Relaxed structures from a DFT study of NO adsorbed on Si-terminated TaSi2(10-12)

They can include metastable forms and reference structures, such as a clean host or a free molecule. Learned potentials proposed many of the starting structures, and made any amorphous part.

A slab (NOSi60Ta27), relaxed in rev-vdW-DF2 with the first 45 atoms held:
89
Lattice="14.3049 0 0 -4.6427 10.6756 0 0 0 22.5" pbc="T T F"
Si 10.787 1.638 6
Si 6.519 2.264 6.038
Si -0.298 5.197 6
Si 9.74 5.822 6.038
Si 2.923 8.755 6
Si -1.344 9.381 6.038
Si 13.721 0.529 6.488
Si 2.636 4.087 6.488
Si 5.857 7.646 6.488
Ta 8.317 0.564 6.88
Si 4.068 1.101 6.86
Ta 11.538 4.123 6.88
Si 7.289 4.66 6.86
Ta 0.454 7.681 6.88
Si 10.509 8.218 6.86
Ta 0.257 3.004 7.31
Ta 3.478 6.563 7.31
Ta 6.698 10.121 7.31
Ta 1.67 0.107 7.74
Ta 4.891 3.665 7.74
Ta 8.112 7.224 7.74
Si 9.069 3.049 7.759
Si -2.015 6.607 7.759
Si 1.205 10.166 7.759
Si 12.182 1.921 8.132
Si 1.098 5.48 8.132
Si 4.319 9.038 8.132
Si 6.761 2.045 8.581
Si 2.493 2.671 8.62
Si 9.981 5.604 8.581
Si 5.714 6.229 8.62
Si -1.103 9.162 8.581
Si 8.935 9.788 8.62
Si 9.695 0.936 9.069
Si -1.389 4.494 9.069
Si 1.831 8.053 9.069
Si 0.042 1.508 9.442
Si 3.263 5.067 9.442
Si 6.483 8.625 9.442
Ta 4.291 0.971 9.461
Ta 7.512 4.53 9.461
Ta 10.733 8.088 9.461
Ta 10.536 3.411 9.891
Ta -0.548 6.97 9.891
Ta 2.672 10.528 9.891
Ta 11.946 0.51 10.292
Si 5.068 3.448 10.343
Ta 0.867 4.072 10.334
Si 8.27 6.996 10.314
Ta 4.086 7.621 10.302
Si -2.827 10.555 10.306
Si 8.197 2.311 10.691
Si 11.4 5.881 10.698
Si 0.322 9.431 10.685
Si 2.72 2.436 11.183
Si 12.779 3.077 11.165
Si 1.692 6.637 11.173
Si 9.141 9.568 11.245
Si 4.902 10.194 11.165
Si 5.949 6.033 11.261
Si 5.671 1.311 11.681
Si 8.868 4.876 11.716
Si -2.216 8.46 11.714
Ta 0.257 1.381 12.015
Ta 6.732 8.539 12.018
Ta 3.538 4.952 12.064
Si 10.403 1.919 12.206
Si -0.695 5.492 12.173
Si 2.532 9.038 12.225
Ta 3.327 0.183 12.366
Ta 9.78 7.342 12.385
Ta 6.477 3.807 12.565
Ta 7.913 0.923 12.846
Ta 11.133 4.466 12.843
Ta 0.056 8.018 12.822
Si 12.199 0.291 12.931
Si 4.324 7.399 12.948
Si 1.197 3.751 13.035
Si 7.497 6.309 13.202
Si -3.725 9.769 13.234
N 4.482 3.811 13.548
Si 3.291 2.469 13.553
Si 12.839 2.7 13.568
Si 1.609 6.132 13.586
Si -2.201 6.862 13.623
Si 4.946 9.794 13.57
Si 1.009 10.427 13.633
Si 8.906 3.296 13.653
O 5.625 4.019 14.367

A slab (NOSi60Ta27), relaxed in rev-vdW-DF2 with the first 45 atoms held:
89
Lattice="14.3049 0 0 -4.6427 10.6756 0 0 0 22.5" pbc="T T F"
Si 10.787 1.638 6
Si 6.519 2.264 6.038
Si -0.298 5.197 6
Si 9.74 5.822 6.038
Si 2.923 8.755 6
Si -1.344 9.381 6.038
Si 13.721 0.529 6.488
Si 2.636 4.087 6.488
Si 5.857 7.646 6.488
Ta 8.317 0.564 6.88
Si 4.068 1.101 6.86
Ta 11.538 4.123 6.88
Si 7.289 4.66 6.86
Ta 0.454 7.681 6.88
Si 10.509 8.218 6.86
Ta 0.257 3.004 7.31
Ta 3.478 6.563 7.31
Ta 6.698 10.121 7.31
Ta 1.67 0.107 7.74
Ta 4.891 3.665 7.74
Ta 8.112 7.224 7.74
Si 9.069 3.049 7.759
Si -2.015 6.607 7.759
Si 1.205 10.166 7.759
Si 12.182 1.921 8.132
Si 1.098 5.48 8.132
Si 4.319 9.038 8.132
Si 6.761 2.045 8.581
Si 2.493 2.671 8.62
Si 9.981 5.604 8.581
Si 5.714 6.229 8.62
Si -1.103 9.162 8.581
Si 8.935 9.788 8.62
Si 9.695 0.936 9.069
Si -1.389 4.494 9.069
Si 1.831 8.053 9.069
Si 0.042 1.508 9.442
Si 3.263 5.067 9.442
Si 6.483 8.625 9.442
Ta 4.291 0.971 9.461
Ta 7.512 4.53 9.461
Ta 10.733 8.088 9.461
Ta 10.536 3.411 9.891
Ta -0.548 6.97 9.891
Ta 2.672 10.528 9.891
Ta 11.947 0.511 10.335
Si 5.043 3.439 10.312
Ta 0.866 4.066 10.296
Si 8.25 6.994 10.297
Ta 4.08 7.63 10.296
Si -2.798 10.573 10.316
Si 8.186 2.322 10.698
Si 11.41 5.874 10.688
Si 0.333 9.425 10.684
Si 9.191 9.557 11.141
Si 2.732 2.48 11.23
Si 12.779 3.063 11.166
Si 5.912 6.012 11.249
Si 1.679 6.625 11.157
Si 4.916 10.185 11.17
Si 5.674 1.347 11.694
Si 8.862 4.894 11.717
Si -2.221 8.447 11.705
Ta 3.499 4.975 12.03
Ta 6.726 8.505 12.039
Ta 0.343 1.362 12.085
Si 10.388 1.943 12.191
Si -0.708 5.508 12.231
Si 2.535 9.048 12.217
Ta 3.295 0.263 12.449
Ta 6.543 3.784 12.383
Ta 9.729 7.303 12.361
Ta 7.915 0.911 12.846
Ta 11.14 4.461 12.822
Ta 0.028 8.052 12.846
Si 1.073 3.907 12.924
Si 4.345 7.428 12.931
Si 12.242 0.263 13.022
Si 4.232 2.699 13.215
Si 7.341 6.184 13.236
N 1.534 0.41 13.475
Si 12.764 2.646 13.601
Si 8.871 3.309 13.627
Si 1.772 6.328 13.576
Si -2.258 6.901 13.634
Si 9.52 9.516 13.578
Si 5.009 9.865 13.583
Si 1 10.453 13.628
O -3.595 10.288 14.564

A slab (NOSi60Ta27), relaxed in rev-vdW-DF2 with the first 45 atoms held:
89
Lattice="14.3049 0 0 -4.6427 10.6756 0 0 0 22.5" pbc="T T F"
Si 10.787 1.638 6
Si 6.519 2.264 6.038
Si -0.298 5.197 6
Si 9.74 5.822 6.038
Si 2.923 8.755 6
Si -1.344 9.381 6.038
Si 13.721 0.529 6.488
Si 2.636 4.087 6.488
Si 5.857 7.646 6.488
Ta 8.317 0.564 6.88
Si 4.068 1.101 6.86
Ta 11.538 4.123 6.88
Si 7.289 4.66 6.86
Ta 0.454 7.681 6.88
Si 10.509 8.218 6.86
Ta 0.257 3.004 7.31
Ta 3.478 6.563 7.31
Ta 6.698 10.121 7.31
Ta 1.67 0.107 7.74
Ta 4.891 3.665 7.74
Ta 8.112 7.224 7.74
Si 9.069 3.049 7.759
Si -2.015 6.607 7.759
Si 1.205 10.166 7.759
Si 12.182 1.921 8.132
Si 1.098 5.48 8.132
Si 4.319 9.038 8.132
Si 6.761 2.045 8.581
Si 2.493 2.671 8.62
Si 9.981 5.604 8.581
Si 5.714 6.229 8.62
Si -1.103 9.162 8.581
Si 8.935 9.788 8.62
Si 9.695 0.936 9.069
Si -1.389 4.494 9.069
Si 1.831 8.053 9.069
Si 0.042 1.508 9.442
Si 3.263 5.067 9.442
Si 6.483 8.625 9.442
Ta 4.291 0.971 9.461
Ta 7.512 4.53 9.461
Ta 10.733 8.088 9.461
Ta 10.536 3.411 9.891
Ta -0.548 6.97 9.891
Ta 2.672 10.528 9.891
Ta 11.937 0.518 10.298
Si 5.036 3.454 10.313
Ta 0.876 4.067 10.312
Si 8.265 6.998 10.314
Ta 4.076 7.639 10.31
Si -2.802 10.565 10.325
Si 8.19 2.325 10.692
Si 11.404 5.88 10.691
Si 0.326 9.434 10.717
Si 12.778 3.085 11.173
Si 1.69 6.633 11.194
Si 9.126 9.562 11.192
Si 4.91 10.194 11.17
Si 2.722 2.428 11.295
Si 5.916 6.032 11.269
Si 5.709 1.354 11.596
Si 8.882 4.924 11.701
Si -2.226 8.463 11.693
Ta 0.272 1.387 12.029
Ta 3.503 4.951 12.033
Ta 6.728 8.532 12.029
Si 10.407 1.921 12.202
Si -0.685 5.482 12.223
Si 2.505 9.083 12.23
Ta 6.563 3.801 12.362
Ta 9.77 7.344 12.384
Ta 3.314 0.185 12.504
Ta 7.922 0.932 12.847
Ta 11.137 4.472 12.834
Si 12.214 0.256 12.938
Si 4.327 7.386 12.932
Ta 0.033 8.055 12.877
Si 1.088 3.805 12.966
Si 7.393 6.218 13.243
Si -3.897 9.787 13.249
Si 4.281 2.694 13.286
Si 12.744 2.628 13.58
Si 8.879 3.33 13.612
Si 1.647 6.173 13.601
Si -2.225 6.845 13.633
Si 4.97 9.831 13.573
Si 5.59 0.625 13.956
N -0.169 9.848 14.064
O -1.503 10.226 14.449
